Relaxed structures from a DFT study of these cases:
- an O vacancy with added H and OH near the interface of amorphous SiO2 on amorphous InGaZnO4 (model 2)
- an O vacancy near the interface of amorphous SiO2 on amorphous InGaZnO4 (model 2)

They can include metastable forms and reference structures, such as a clean host or a free molecule. Learned potentials proposed many of the starting structures, and made any amorphous part.

A periodic cell (Ga20H2In20O150Si35Zn20, charge +1, net moment 1 μB), relaxed in r2SCAN:
247
Lattice="11 0 0 0 11 0 0 0 26.7144" pbc="T T T"
O 6.958 1.444 0.134
In 8.373 5.739 0.07
In 10.975 9.047 0.084
Zn 9 1.181 0.233
O 3.51 9.06 0.151
O 7.233 3.933 0.544
Zn 10.724 3.526 0.617
O 6.73 6.892 0.763
Zn 5.863 0.147 0.919
O 6.768 9.463 0.915
O 9.701 10.572 1.041
Ga 2.543 10.517 1.127
Zn 2.646 7.56 1.227
O 9.73 7.852 1.337
Zn 2.36 2.554 1.714
O 3.95 6.246 1.685
O 4.231 0.048 1.805
O 9.534 2.412 1.791
O 1.429 9.183 1.829
O 1.02 4.072 2.017
O 9.078 5.33 2.088
O 1.633 0.854 2.195
In 8.449 9.232 2.292
Zn 10.579 0.757 2.447
Zn 10.697 6.564 2.351
In 7.891 3.434 2.591
In 5.715 6.65 2.589
O 1.482 6.836 2.935
O 3.514 3.318 2.988
In 2.829 5.246 3.179
O 6.613 2.011 3.411
O 7.464 7.636 3.467
Ga 4.58 10.254 3.465
O 6.753 5.064 3.637
Ga 1.613 8.587 3.644
O 8.969 10.848 3.568
O 3.521 8.767 3.722
In 0.065 3.615 3.799
Ga 8.492 5.98 3.831
O 6.392 10.178 3.756
Zn 4.811 2.394 4.019
Zn 1.93 0.857 4.296
O 0.147 1.636 4.262
O 9.144 4.046 4.404
O 4.434 6.248 4.412
O 10.069 6.72 4.429
O 3.883 0.612 4.511
Ga 7.33 0.668 4.476
O 0.87 10.012 4.633
O 1.542 4.648 5.077
Zn 6.897 8.655 5.135
Zn 10.099 0.049 5.157
Ga 5.733 5.132 5.321
Ga 3.717 7.71 5.448
O 1.786 7.784 5.538
O 4.578 3.631 5.613
O 8.672 1.288 5.689
O 5.043 9.003 5.958
Ga 2.767 3.625 6.126
In 0.244 6.322 6.13
O 6.639 6.716 6.12
O 8.35 9.548 6.08
O 6.222 0.945 6.226
O 2.338 1.81 6.24
In 9.051 3.255 6.419
O 7.056 4.207 6.384
In 4.334 0.039 6.521
Ga 1.096 9.461 6.476
O 10.985 10.979 6.913
O 3.965 6.672 7.024
O 9.553 5.302 7.113
Zn 6.141 2.696 7.248
Zn 7.873 0.372 7.342
Ga 7.74 5.785 7.31
O 2.692 9.886 7.265
Ga 0.895 1.495 7.405
O 10.885 3.02 7.434
Zn 5.564 7.723 7.495
O 10.877 8.32 7.453
Ga 9.051 8.819 7.587
O 2.804 4.104 7.892
O 8.017 2.27 8.122
O 1.068 6.085 8.178
O 8.2 7.382 8.344
Ga 2.968 5.95 8.365
O 4.434 0.615 8.575
Zn 0.039 4.485 8.72
O 8.373 10.106 8.787
Zn 3.353 2.502 8.863
O 5.388 3.056 8.981
O 7.189 5.218 9.043
O 5.426 8.758 9.024
O 1.687 1.428 9.067
Ga 0.662 7.805 9.237
In 3.54 9.703 9.182
O 2.571 7.739 9.553
Ga 8.596 2.676 9.819
O 4.161 5.746 9.806
Ga 8.712 6.145 9.803
Ga 5.651 4.642 9.905
O 9.972 1.489 10.111
O 9.487 4.358 10.15
O 0.484 9.555 10.054
Zn 9.809 10.554 10.062
O 10.329 7.035 10.222
In 7.006 8.913 10.328
In 5.276 1.321 10.44
Ga 0.697 1.973 10.502
O 3.696 2.64 10.836
O 1.048 3.8 10.8
O 7.344 2.113 11.089
Ga 3.699 7.062 11.147
O 3.491 10.583 11.062
O 7.888 7.096 11.161
O 6.082 10.602 11.311
O 8.713 9.712 11.538
Ga 2.735 3.908 11.667
O 5.921 4.718 11.719
In 1.569 10.097 11.75
O 5.321 7.862 11.83
Zn 10.588 4.652 11.92
O 0.903 1.087 12.08
In 9.682 7.921 12.232
O 2.991 5.669 12.252
O 2.724 8.252 12.298
In 7.588 0.35 12.493
Zn 6.923 3.366 12.655
O 10.823 6.285 12.833
In 6.711 6.384 12.752
In 4.396 9.619 12.777
Zn 1.482 7.052 13.241
O 0.322 9.029 13.318
O 2.58 3.4 13.432
O 6.15 1.843 13.486
O 8.097 4.713 13.48
O 10.348 3.443 13.595
O 8.997 0.743 13.835
O 8.217 7.546 13.803
O 2.436 10.498 13.791
In 0.948 2.07 13.886
O 5.662 10.472 14.159
In 3.454 5.058 14.296
O 5.285 6.194 14.329
Si 9.168 4.074 14.55
Si 1.144 9.848 14.496
Si 5.612 0.982 14.763
O 0.159 0.053 14.995
Si 9.516 10.997 15.141
O 2.213 6.514 15.17
O 4.143 1.467 15.253
Si 8.213 8.086 15.329
O 8.936 9.515 15.303
O 8.271 3.017 15.395
O 4.092 8.253 15.491
Si 5.325 7.201 15.639
O 1.622 2.381 15.744
O 9.826 4.992 15.728
O 6.65 8.066 15.757
O 1.486 8.928 15.769
O 6.594 1.147 16.054
Si 2.619 7.825 16.075
Si 3.144 2.34 16.16
O 3.816 3.92 16.165
O 9.182 0.805 16.494
Si 7.975 1.875 16.494
O 8.963 7.261 16.48
O 5.029 6.128 16.808
Si 9.355 5.811 17.052
Si 4.572 4.72 17.42
O 3.166 1.907 17.707
O 2.783 7.761 17.679
O 8.089 5.114 17.793
O 5.81 3.854 17.906
O 7.946 2.476 17.993
O 10.485 6.026 18.179
O 0.776 0.708 18.367
O 5.284 8.186 18.435
Si 7.323 3.876 18.493
O 3.56 4.964 18.628
Si 1.982 1.75 18.795
Si 3.741 8.196 18.934
H 5.917 8.663 18.98
O 1.345 3.168 19.23
O 9.853 9.71 19.238
O 3.459 9.665 19.513
Si 10.942 10.906 19.517
Si 10.854 6.402 19.721
H 1.123 7.108 19.703
O 2.77 1.138 20.07
O 7.311 3.971 20.103
O 3.456 7.127 20.118
Si 3.687 5.532 20.154
O 10.124 1.028 20.38
O 1.09 10.183 20.43
O 9.757 7.378 20.452
Si 2.643 10.598 20.539
O 10.998 5.002 20.557
Si 9.326 8.925 20.603
Si 1.211 3.929 20.656
O 5.163 5.306 20.724
O 2.571 4.752 21.007
O 7.722 9.006 20.952
Si 6.424 4.528 21.347
O 7.859 0.499 21.82
Si 9.488 0.515 21.785
O 1.027 2.8 21.798
O 9.889 9.897 21.834
O 3.157 10.529 22.048
O 5.834 3.311 22.238
O 7.286 5.543 22.241
O 5.656 9.931 22.246
Si 7.258 10.011 22.182
O 10.078 1.447 22.959
Si 4.423 10.641 23.021
Si 0.48 2.236 23.194
O 4.912 1.133 23.383
O 9.563 4.97 23.406
O 8.831 7.407 23.388
Si 8.223 5.895 23.512
Si 5.297 2.675 23.603
O 7.824 9.729 23.685
O 1.409 1.218 24.068
O 3.929 3.376 24.186
O 0.444 3.474 24.218
O 0.894 6.011 24.282
Si 8.857 8.682 24.387
O 3.97 9.934 24.394
Si 10.74 4.885 24.484
O 6.448 2.866 24.746
O 3.163 7.385 24.796
O 7.509 5.659 24.915
O 10.277 9.227 24.867
Si 2.015 6.393 25.386
Si 3.993 8.661 25.377
O 5.558 8.258 25.48
Si 1.201 1.276 25.683
Si 3.445 3.547 25.716
O 8.149 8.199 25.796
O 2.73 4.984 25.909
O 10.207 4.897 26.043
O 10.776 1.835 26.215
O 2.367 2.385 26.28
O 1.516 10.819 26.305
Si 6.348 2.914 26.365
O 1.268 7.162 26.601
Si 6.73 8.229 26.556
O 4.745 3.199 26.67

A periodic cell (Ga20H2In20O150Si35Zn20), relaxed in HSE06:
247
Lattice="11 0 0 0 11 0 0 0 26.7144" pbc="T T T"
O 6.936 1.416 0.098
In 8.347 5.691 0.059
In 10.984 9.05 0.067
O 3.518 9.068 0.11
Zn 9.003 1.154 0.202
O 7.221 3.904 0.533
Zn 10.702 3.516 0.626
O 6.747 6.882 0.749
Zn 5.866 0.116 0.922
O 6.793 9.446 0.907
O 9.736 10.559 0.977
Ga 2.541 10.534 1.11
Zn 2.671 7.575 1.215
O 9.768 7.862 1.334
O 9.485 2.393 1.743
Zn 2.332 2.581 1.739
O 3.981 6.279 1.708
O 4.229 0.025 1.798
O 1.46 9.18 1.807
O 0.977 4.076 2.032
O 9.06 5.33 2.061
O 1.631 0.864 2.157
Zn 10.717 6.556 2.337
In 8.498 9.242 2.262
Zn 10.55 0.757 2.43
In 7.898 3.431 2.598
In 5.744 6.668 2.597
O 1.505 6.842 2.934
O 3.519 3.362 2.969
In 2.867 5.282 3.202
O 6.602 2.026 3.391
O 7.475 7.649 3.454
Ga 4.56 10.278 3.482
O 8.929 10.82 3.534
O 6.762 5.08 3.64
Ga 1.641 8.598 3.635
O 3.535 8.773 3.729
In 0.09 3.636 3.844
Ga 8.5 5.988 3.805
O 6.357 10.201 3.775
Zn 4.8 2.412 4.025
O 0.152 1.655 4.222
Zn 1.908 0.833 4.272
Ga 7.359 0.673 4.426
O 9.153 4.058 4.377
O 4.448 6.277 4.421
O 10.082 6.702 4.407
O 3.858 0.635 4.513
O 0.923 10.016 4.617
Zn 10.087 0.11 5.144
O 1.551 4.666 5.087
Zn 6.888 8.692 5.121
Ga 5.74 5.152 5.326
Ga 3.718 7.729 5.463
O 1.789 7.792 5.541
O 8.619 1.342 5.648
O 4.563 3.676 5.588
O 5.032 9.02 5.974
Ga 2.773 3.643 6.144
In 0.253 6.362 6.112
O 6.639 6.725 6.132
O 8.313 9.571 6.112
O 6.167 0.968 6.258
O 2.344 1.837 6.271
In 9.015 3.242 6.39
O 7.05 4.223 6.399
In 4.312 0.07 6.531
Ga 1.1 9.5 6.466
O 0.004 10.992 6.915
O 3.95 6.701 7.044
O 9.553 5.312 7.079
Zn 7.857 0.385 7.292
Zn 6.161 2.694 7.278
Ga 7.741 5.794 7.311
O 2.7 9.892 7.277
Ga 0.886 1.512 7.41
O 10.862 3.028 7.379
O 10.878 8.345 7.45
Zn 5.558 7.746 7.495
Ga 9.054 8.842 7.585
O 2.811 4.137 7.9
O 8.047 2.277 8.135
O 1.05 6.108 8.168
O 8.227 7.387 8.331
Ga 2.952 5.971 8.375
O 4.407 0.619 8.605
Zn 10.925 4.539 8.599
O 8.372 10.115 8.795
Zn 3.321 2.532 8.896
O 5.393 3.077 9.003
O 1.643 1.48 9.088
O 7.173 5.265 9.051
O 5.429 8.753 9.051
Ga 0.647 7.825 9.236
In 3.552 9.703 9.184
O 2.551 7.748 9.566
Ga 8.6 2.696 9.817
O 4.144 5.764 9.824
Ga 8.692 6.186 9.81
Ga 5.639 4.665 9.904
O 9.486 4.391 10.126
O 0.47 9.562 10.081
Zn 9.812 10.579 10.05
O 9.957 1.512 10.184
O 10.31 7.068 10.232
In 7.022 8.976 10.308
In 5.288 1.36 10.408
Ga 0.686 1.989 10.545
O 3.709 2.642 10.874
O 1.052 3.78 10.92
O 7.35 2.148 11.102
O 3.467 10.542 11.071
Ga 3.672 7.064 11.166
O 7.864 7.148 11.162
O 6.085 10.647 11.296
O 8.706 9.741 11.543
Ga 2.747 3.887 11.721
O 5.935 4.753 11.72
In 1.557 10.093 11.765
Zn 10.588 4.677 11.92
O 5.281 7.869 11.866
O 0.911 1.082 12.116
In 9.66 7.947 12.229
O 2.993 5.66 12.282
O 2.692 8.243 12.316
In 7.602 0.397 12.459
Zn 6.899 3.388 12.665
In 6.687 6.42 12.744
O 10.783 6.312 12.838
In 4.376 9.625 12.766
Zn 1.446 7.062 13.256
O 0.305 9.034 13.338
O 6.172 1.838 13.502
O 2.601 3.412 13.496
O 8.075 4.71 13.529
O 10.332 3.435 13.612
O 8.191 7.561 13.806
O 2.423 10.486 13.807
O 8.951 0.696 13.874
In 0.95 2.096 13.896
O 5.604 10.473 14.162
In 3.449 5.091 14.314
O 5.286 6.199 14.351
Si 1.131 9.851 14.508
Si 9.155 4.056 14.567
Si 5.606 0.975 14.758
O 0.142 0.047 15.014
O 2.204 6.525 15.193
Si 9.505 10.968 15.166
O 4.154 1.5 15.255
Si 8.199 8.072 15.336
O 8.277 2.994 15.425
O 8.96 9.477 15.351
O 4.088 8.249 15.517
O 9.832 4.961 15.747
Si 5.323 7.205 15.655
O 1.622 2.362 15.758
O 6.641 8.077 15.772
O 1.482 8.935 15.785
O 6.584 1.12 16.056
Si 2.612 7.834 16.088
Si 3.146 2.357 16.156
O 3.801 3.942 16.18
O 9.164 0.772 16.52
Si 7.96 1.843 16.502
O 8.921 7.213 16.477
O 5.039 6.134 16.827
Si 9.353 5.783 17.057
Si 4.574 4.726 17.427
O 3.182 1.922 17.704
O 2.783 7.767 17.693
O 8.114 5.072 17.821
O 5.811 3.855 17.899
O 7.914 2.437 18.005
O 10.488 6.036 18.169
O 0.8 0.721 18.366
Si 7.316 3.847 18.497
O 5.292 8.195 18.455
O 3.578 4.974 18.645
Si 2.002 1.762 18.789
Si 3.747 8.202 18.937
H 5.919 8.669 19.005
O 1.366 3.177 19.23
O 9.884 9.72 19.216
O 3.461 9.673 19.501
Si 10.962 10.919 19.507
Si 10.865 6.407 19.705
H 1.14 7.102 19.686
O 2.794 1.148 20.06
O 7.289 3.948 20.103
O 3.465 7.138 20.125
Si 3.693 5.544 20.166
O 10.131 1.038 20.356
O 9.782 7.395 20.433
O 1.106 10.207 20.428
O 0.003 5.007 20.538
Si 2.661 10.612 20.528
Si 9.348 8.94 20.577
Si 1.217 3.94 20.651
O 5.16 5.311 20.748
O 7.747 9.021 20.919
O 2.567 4.771 21.009
Si 6.418 4.515 21.35
O 7.874 0.505 21.792
Si 9.499 0.526 21.759
O 1.029 2.812 21.787
O 9.905 9.913 21.802
O 3.19 10.534 22.027
O 5.83 3.296 22.23
O 7.293 5.52 22.233
O 5.689 9.933 22.219
Si 7.289 10.015 22.16
O 10.083 1.458 22.93
Si 4.455 10.631 23.001
Si 0.48 2.248 23.183
O 4.934 1.119 23.374
O 9.572 4.992 23.4
O 8.799 7.409 23.358
Si 8.223 5.894 23.502
Si 5.303 2.662 23.598
O 7.863 9.74 23.656
O 1.408 1.233 24.05
O 3.934 3.358 24.168
O 0.433 3.484 24.197
O 0.907 6.005 24.278
Si 8.869 8.671 24.369
O 4.005 9.905 24.354
Si 10.741 4.894 24.484
O 6.452 2.862 24.733
O 3.183 7.378 24.763
O 10.301 9.17 24.839
O 7.511 5.655 24.9
Si 2.038 6.394 25.367
Si 4.011 8.649 25.356
O 5.572 8.244 25.477
Si 1.208 1.291 25.67
Si 3.452 3.543 25.697
O 8.153 8.204 25.771
O 2.764 4.99 25.879
O 10.199 4.898 26.032
O 10.785 1.847 26.187
O 2.365 2.404 26.256
O 1.541 10.835 26.272
Si 6.343 2.888 26.354
Si 6.748 8.218 26.549
O 4.746 3.185 26.645
O 1.303 7.162 26.58
